Relaxed crystal structures

CaIn2O4 (Fd-3m), relaxed in r2SCANh:
{"group": "Fd-3m", "origin": 2, "cell": {"a": 9.254}, "sites": [["Ca", "8a", 0.125, 0.125, 0.125], ["In", "16d", 0.5, 0.5, 0.5], ["O", "32e", 0.2642, 0.2642, 0.2642]]}

Ca8BiIn15O32 (R-3m), relaxed in r2SCANh:
{"group": "R-3m", "cell": {"a": 13.112, "c": 16.175}, "sites": [["Ca", "6c", 0, 0, 0.377], ["Ca", "18h", 0.1654, 0.8346, 0.7081], ["Bi", "3a", 0, 0, 0], ["In", "9e", 0.5, 0, 0], ["In", "18g", 0.2501, 0, 0.5], ["In", "18h", 0.0839, 0.9161, 0.1707], ["O", "6c", 0, 0, 0.2386], ["O", "18h", 0.0773, 0.9227, 0.9034], ["O", "18h", 0.0929, 0.9071, 0.4221], ["O", "18h", 0.1659, 0.8341, 0.0982], ["O", "36i", 0.0199, 0.2612, 0.2466]]}

Ca8In16O31Se (R3m), relaxed in r2SCANh:
{"group": "R3m", "cell": {"a": 13.149, "c": 16.105}, "sites": [["Ca", "3a", 0, 0, 0], ["Ca", "3a", 0, 0, 0.1942], ["Ca", "9b", 0.1624, 0.8376, 0.3476], ["Ca", "9b", 0.1658, 0.8342, 0.597], ["In", "3a", 0, 0, 0.6357], ["In", "9b", 0.0832, 0.9168, 0.8005], ["In", "9b", 0.1636, 0.8364, 0.9727], ["In", "9b", 0.2462, 0.7538, 0.14], ["In", "18c", 0.0837, 0.414, 0.8062], ["O", "3a", 0, 0, 0.8653], ["O", "9b", 0.0738, 0.9262, 0.5474], ["O", "9b", 0.0867, 0.9133, 0.0668], ["O", "9b", 0.1656, 0.8344, 0.2087], ["O", "9b", 0.1659, 0.8341, 0.7352], ["O", "9b", 0.2366, 0.7634, 0.8833], ["O", "9b", 0.2584, 0.7416, 0.3884], ["O", "18c", 0.0177, 0.2545, 0.8841], ["O", "18c", 0.0877, 0.3974, 0.0601], ["Se", "3a", 0, 0, 0.3671]]}

Ca8In16O31Te (R3m), no spin, relaxed in r2SCANh:
{"group": "R3m", "cell": {"a": 13.163, "c": 16.184}, "sites": [["Ca", "3a", 0, 0, 0], ["Ca", "3a", 0, 0, 0.1834], ["Ca", "9b", 0.162, 0.838, 0.3517], ["Ca", "9b", 0.1662, 0.8338, 0.6013], ["In", "3a", 0, 0, 0.6404], ["In", "9b", 0.0834, 0.9166, 0.8038], ["In", "9b", 0.164, 0.836, 0.9762], ["In", "9b", 0.2452, 0.7548, 0.1464], ["In", "18c", 0.0842, 0.414, 0.8097], ["O", "3a", 0, 0, 0.8672], ["O", "9b", 0.074, 0.926, 0.5529], ["O", "9b", 0.0854, 0.9146, 0.0709], ["O", "9b", 0.165, 0.835, 0.213], ["O", "9b", 0.1656, 0.8344, 0.7389], ["O", "9b", 0.2368, 0.7632, 0.8856], ["O", "9b", 0.2582, 0.7418, 0.3924], ["O", "18c", 0.0181, 0.2545, 0.888], ["O", "18c", 0.0867, 0.3954, 0.064], ["Te", "3a", 0, 0, 0.3629]]}

Ca7ZnIn16O32 (P-43m), relaxed in r2SCANh:
{"group": "P-43m", "cell": {"a": 9.211}, "sites": [["Ca", "3c", 0, 0.5, 0.5], ["Ca", "4e", 0.2481, 0.2481, 0.2481], ["Zn", "1a", 0, 0, 0], ["In", "4e", 0.6257, 0.6257, 0.6257], ["In", "12i", 0.1225, 0.1225, 0.6288], ["O", "4e", 0.3887, 0.3887, 0.3887], ["O", "4e", 0.8716, 0.8716, 0.8716], ["O", "12i", 0.1116, 0.1116, 0.3911], ["O", "12i", 0.3582, 0.3582, 0.8625]]}

Ca7HgIn16O32 (P-43m), no spin, relaxed in r2SCANh:
{"group": "P-43m", "cell": {"a": 9.253}, "sites": [["Ca", "3c", 0, 0.5, 0.5], ["Ca", "4e", 0.2485, 0.2485, 0.2485], ["Hg", "1a", 0, 0, 0], ["In", "4e", 0.625, 0.625, 0.625], ["In", "12i", 0.1246, 0.1246, 0.6247], ["O", "4e", 0.3888, 0.3888, 0.3888], ["O", "4e", 0.8603, 0.8603, 0.8603], ["O", "12i", 0.1107, 0.1107, 0.3897], ["O", "12i", 0.3604, 0.3604, 0.861]]}

Ca8YIn15O32 (R-3m), relaxed in r2SCANh:
{"group": "R-3m", "cell": {"a": 13.105, "c": 16.091}, "sites": [["Ca", "6c", 0, 0, 0.3758], ["Ca", "18h", 0.1658, 0.8342, 0.7087], ["Y", "3a", 0, 0, 0], ["In", "9e", 0.5, 0, 0], ["In", "18g", 0.2499, 0, 0.5], ["In", "18h", 0.0837, 0.9163, 0.1684], ["O", "6c", 0, 0, 0.2367], ["O", "18h", 0.0757, 0.9243, 0.9082], ["O", "18h", 0.0928, 0.9072, 0.4217], ["O", "18h", 0.1663, 0.8337, 0.0977], ["O", "36i", 0.0197, 0.2604, 0.2459]]}

Ca8In15AsO32 (R-3m), no spin, relaxed in r2SCANh:
{"group": "R-3m", "cell": {"a": 13.084, "c": 16.027}, "sites": [["Ca", "6c", 0, 0, 0.375], ["Ca", "18h", 0.167, 0.833, 0.7082], ["As", "3a", 0, 0, 0], ["In", "9e", 0.5, 0, 0], ["In", "18g", 0.25, 0, 0.5], ["In", "18h", 0.0834, 0.9166, 0.1668], ["O", "6c", 0, 0, 0.2357], ["O", "18h", 0.0732, 0.9268, 0.9123], ["O", "18h", 0.0928, 0.9072, 0.4214], ["O", "18h", 0.1666, 0.8334, 0.0976], ["O", "36i", 0.0188, 0.2594, 0.2453]]}

Ca7CdIn16O32 (P-43m), relaxed in r2SCANh:
{"group": "P-43m", "cell": {"a": 9.244}, "sites": [["Ca", "3c", 0, 0.5, 0.5], ["Ca", "4e", 0.2489, 0.2489, 0.2489], ["Cd", "1a", 0, 0, 0], ["In", "4e", 0.6252, 0.6252, 0.6252], ["In", "12i", 0.1243, 0.1243, 0.6257], ["O", "4e", 0.3889, 0.3889, 0.3889], ["O", "4e", 0.8628, 0.8628, 0.8628], ["O", "12i", 0.1109, 0.1109, 0.3898], ["O", "12i", 0.36, 0.36, 0.8613]]}

Ca8In15SbO32 (R-3m), relaxed in r2SCANh:
{"group": "R-3m", "cell": {"a": 13.102, "c": 16.14}, "sites": [["Ca", "6c", 0, 0, 0.1236], ["Ca", "18h", 0.166, 0.834, 0.2079], ["In", "9d", 0.5, 0, 0.5], ["In", "18f", 0.25, 0, 0], ["In", "18h", 0.0838, 0.9162, 0.6698], ["Sb", "3b", 0, 0, 0.5], ["O", "6c", 0, 0, 0.2622], ["O", "18h", 0.0755, 0.9245, 0.4064], ["O", "18h", 0.0929, 0.9071, 0.9219], ["O", "18h", 0.1661, 0.8339, 0.5981], ["O", "36i", 0.0194, 0.2606, 0.7463]]}

Ca8In16O31S (R3m), relaxed in r2SCANh:
{"group": "R3m", "cell": {"a": 13.145, "c": 16.071}, "sites": [["Ca", "3a", 0, 0, 0], ["Ca", "3a", 0, 0, 0.2039], ["Ca", "9b", 0.163, 0.837, 0.3449], ["Ca", "9b", 0.1658, 0.8342, 0.5941], ["In", "3a", 0, 0, 0.633], ["In", "9b", 0.0831, 0.9169, 0.7985], ["In", "9b", 0.1636, 0.8364, 0.9701], ["In", "9b", 0.2468, 0.7532, 0.1364], ["In", "18c", 0.0834, 0.4141, 0.8034], ["O", "3a", 0, 0, 0.8642], ["O", "9b", 0.0737, 0.9263, 0.5446], ["O", "9b", 0.0879, 0.9121, 0.0632], ["O", "9b", 0.1658, 0.8342, 0.2058], ["O", "9b", 0.166, 0.834, 0.7327], ["O", "9b", 0.2365, 0.7635, 0.8812], ["O", "9b", 0.2586, 0.7414, 0.3862], ["O", "18c", 0.0176, 0.2549, 0.8813], ["O", "18c", 0.0884, 0.3989, 0.0573], ["S", "3a", 0, 0, 0.371]]}

Ca8ScIn15O32 (R-3m), relaxed in r2SCANh:
{"group": "R-3m", "cell": {"a": 13.083, "c": 15.98}, "sites": [["Ca", "6c", 0, 0, 0.3743], ["Ca", "18h", 0.1662, 0.8338, 0.9578], ["Sc", "3a", 0, 0, 0], ["In", "9e", 0.5, 0, 0], ["In", "18g", 0.2499, 0, 0.5], ["In", "18h", 0.0833, 0.9167, 0.1655], ["O", "6c", 0, 0, 0.2346], ["O", "18h", 0.0728, 0.9272, 0.9147], ["O", "18h", 0.0927, 0.9073, 0.4213], ["O", "18h", 0.1665, 0.8335, 0.5695], ["O", "36i", 0.0188, 0.2591, 0.2449]]}

SrCa7In16O32 (P-43m), relaxed in r2SCANh:
{"group": "P-43m", "cell": {"a": 9.28}, "sites": [["Sr", "1a", 0, 0, 0], ["Ca", "3c", 0, 0.5, 0.5], ["Ca", "4e", 0.2507, 0.2507, 0.2507], ["In", "4e", 0.6246, 0.6246, 0.6246], ["In", "12i", 0.1263, 0.1263, 0.6228], ["O", "4e", 0.3894, 0.3894, 0.3894], ["O", "4e", 0.855, 0.855, 0.855], ["O", "12i", 0.1103, 0.1103, 0.3883], ["O", "12i", 0.3622, 0.3622, 0.8599]]}

Ca8In15SbO32 (R-3m), no spin, relaxed in r2SCANh:
{"group": "R-3m", "cell": {"a": 13.102, "c": 16.14}, "sites": [["Ca", "6c", 0, 0, 0.1236], ["Ca", "18h", 0.166, 0.834, 0.2079], ["In", "9d", 0.5, 0, 0.5], ["In", "18f", 0.25, 0, 0], ["In", "18h", 0.0838, 0.9162, 0.6698], ["Sb", "3b", 0, 0, 0.5], ["O", "6c", 0, 0, 0.2622], ["O", "18h", 0.0755, 0.9245, 0.4064], ["O", "18h", 0.0929, 0.9071, 0.9219], ["O", "18h", 0.1661, 0.8339, 0.5981], ["O", "36i", 0.0194, 0.2606, 0.7463]]}

Ca8In15SbO32 (Cm), no spin, relaxed in r2SCANh:
{"group": "Cm", "cell": {"a": 13.16, "b": 13.177, "c": 9.195, "beta": 90.33}, "sites": [["Ca", "2a", 0, 0, 0], ["Ca", "2a", 0.2411, 0, 0.7644], ["Ca", "2a", 0.4923, 0, 0.0172], ["Ca", "2a", 0.7391, 0, 0.7675], ["Ca", "4b", 0.2401, 0.2526, 0.5154], ["Ca", "4b", 0.4922, 0.2528, 0.2651], ["In", "2a", 0.3719, 0, 0.385], ["In", "2a", 0.6199, 0, 0.3876], ["In", "2a", 0.8681, 0, 0.3881], ["In", "4b", 0.1138, 0.252, 0.8924], ["In", "4b", 0.2432, 0.1277, 0.1411], ["In", "4b", 0.2452, 0.3757, 0.1374], ["In", "4b", 0.3639, 0.2447, 0.8905], ["In", "4b", 0.4876, 0.376, 0.6525], ["In", "4b", 0.4918, 0.1249, 0.6373], ["Sb", "2a", 0.1225, 0, 0.4017], ["O", "2a", 0.0779, 0, 0.7184], ["O", "2a", 0.126, 0, 0.1814], ["O", "2a", 0.3491, 0, 0.149], ["O", "2a", 0.3815, 0, 0.6205], ["O", "2a", 0.6025, 0, 0.6234], ["O", "2a", 0.6351, 0, 0.1504], ["O", "2a", 0.8576, 0, 0.149], ["O", "2a", 0.8752, 0, 0.6237], ["O", "4b", 0.1001, 0.2482, 0.6546], ["O", "4b", 0.1324, 0.2512, 0.1293], ["O", "4b", 0.2378, 0.1377, 0.9072], ["O", "4b", 0.2404, 0.3582, 0.9016], ["O", "4b", 0.2448, 0.39, 0.374], ["O", "4b", 0.2499, 0.1146, 0.3717], ["O", "4b", 0.3526, 0.2494, 0.1273], ["O", "4b", 0.3802, 0.2491, 0.6528], ["O", "4b", 0.4852, 0.3501, 0.8905], ["O", "4b", 0.4905, 0.1352, 0.8735], ["O", "4b", 0.4955, 0.1107, 0.3991], ["O", "4b", 0.4964, 0.3926, 0.4089]]}

Ca8BiIn15O32 (R-3m), no spin, relaxed in r2SCANh:
{"group": "R-3m", "cell": {"a": 13.112, "c": 16.175}, "sites": [["Ca", "6c", 0, 0, 0.377], ["Ca", "18h", 0.1654, 0.8346, 0.7081], ["Bi", "3a", 0, 0, 0], ["In", "9e", 0.5, 0, 0], ["In", "18g", 0.2501, 0, 0.5], ["In", "18h", 0.0839, 0.9161, 0.1707], ["O", "6c", 0, 0, 0.2386], ["O", "18h", 0.0773, 0.9227, 0.9034], ["O", "18h", 0.0929, 0.9071, 0.4221], ["O", "18h", 0.1659, 0.8341, 0.0982], ["O", "36i", 0.0199, 0.2612, 0.2466]]}
